Relaxed crystal structures

NaSrAg (Cmcm), relaxed in r2SCAN:
{"group": "Cmcm", "cell": {"a": 4.303, "b": 20.504, "c": 4.682}, "sites": [["Na", "4c", 0, 0.2035, 0.25], ["Sr", "4c", 0, 0.4143, 0.25], ["Ag", "4c", 0, 0.0395, 0.25]]}

NaScSn (P4/nmm), relaxed in r2SCAN:
{"group": "P4/nmm", "origin": 2, "cell": {"a": 4.997, "c": 7.359}, "sites": [["Na", "2c", 0.25, 0.25, 0.6394], ["Sc", "2a", 0.75, 0.25, 0], ["Sn", "2c", 0.25, 0.25, 0.2023]]}

NaYSn (P-62m), relaxed in r2SCAN:
{"group": "P-62m", "cell": {"a": 7.816, "c": 4.642}, "sites": [["Na", "3f", 0.2413, 0, 0], ["Y", "3g", 0.5796, 0, 0.5], ["Sn", "2c", "1/3", "2/3", 0], ["Sn", "1b", 0, 0, 0.5]]}

NaYSn (P63/mmc), relaxed in r2SCAN:
{"group": "P6_3/mmc", "cell": {"a": 5.392, "c": 6.404}, "sites": [["Na", "2a", 0, 0, 0], ["Y", "2c", "1/3", "2/3", 0.25], ["Sn", "2d", "1/3", "2/3", 0.75]]}

NaZrSb (P4/nmm), relaxed in r2SCAN:
{"group": "P4/nmm", "origin": 2, "cell": {"a": 4.588, "c": 7.876}, "sites": [["Na", "2c", 0.25, 0.25, 0.6453], ["Zr", "2a", 0.75, 0.25, 0], ["Sb", "2c", 0.25, 0.25, 0.2339]]}

NaAlSi (P4/nmm), relaxed in r2SCAN:
{"group": "P4/nmm", "origin": 2, "cell": {"a": 4.107, "c": 7.324}, "sites": [["Na", "2c", 0.25, 0.25, 0.6372], ["Al", "2a", 0.75, 0.25, 0], ["Si", "2c", 0.25, 0.25, 0.2082]]}

NaRhSi (P4/nmm), relaxed in r2SCAN:
{"group": "P4/nmm", "origin": 2, "cell": {"a": 4.067, "c": 6.832}, "sites": [["Na", "2c", 0.25, 0.25, 0.6513], ["Rh", "2a", 0.75, 0.25, 0], ["Si", "2c", 0.25, 0.25, 0.1769]]}

NaRuSi (P4/nmm), relaxed in r2SCAN:
{"group": "P4/nmm", "origin": 2, "cell": {"a": 4.272, "c": 6.378}, "sites": [["Na", "2c", 0.25, 0.25, 0.6528], ["Ru", "2a", 0.75, 0.25, 0], ["Si", "2c", 0.25, 0.25, 0.1478]]}

NaCoSi (P4/nmm), relaxed in r2SCAN:
{"group": "P4/nmm", "origin": 2, "cell": {"a": 3.862, "c": 6.839}, "sites": [["Na", "2c", 0.25, 0.25, 0.6544], ["Co", "2a", 0.75, 0.25, 0], ["Si", "2c", 0.25, 0.25, 0.1648]]}

NaRhSi (Pnma), relaxed in r2SCAN:
{"group": "Pnma", "cell": {"a": 7.416, "b": 4.089, "c": 6.437}, "sites": [["Na", "4c", -0.0095, 0.25, 0.6455], ["Rh", "4c", 0.1369, 0.25, 0.0718], ["Si", "4c", 0.3184, 0.25, 0.3808]]}

NaRhSi (P4/nmm), relaxed in r2SCAN:
{"group": "P4/nmm", "origin": 2, "cell": {"a": 3.896, "c": 7.261}, "sites": [["Na", "2c", 0.25, 0.25, 0.6389], ["Si", "2a", 0.75, 0.25, 0], ["Rh", "2c", 0.25, 0.25, 0.1826]]}

NaPdSi (P4/nmm), relaxed in r2SCAN:
{"group": "P4/nmm", "origin": 2, "cell": {"a": 4.3, "c": 6.495}, "sites": [["Na", "2c", 0.25, 0.25, 0.6534], ["Pd", "2a", 0.75, 0.25, 0], ["Si", "2c", 0.25, 0.25, 0.173]]}
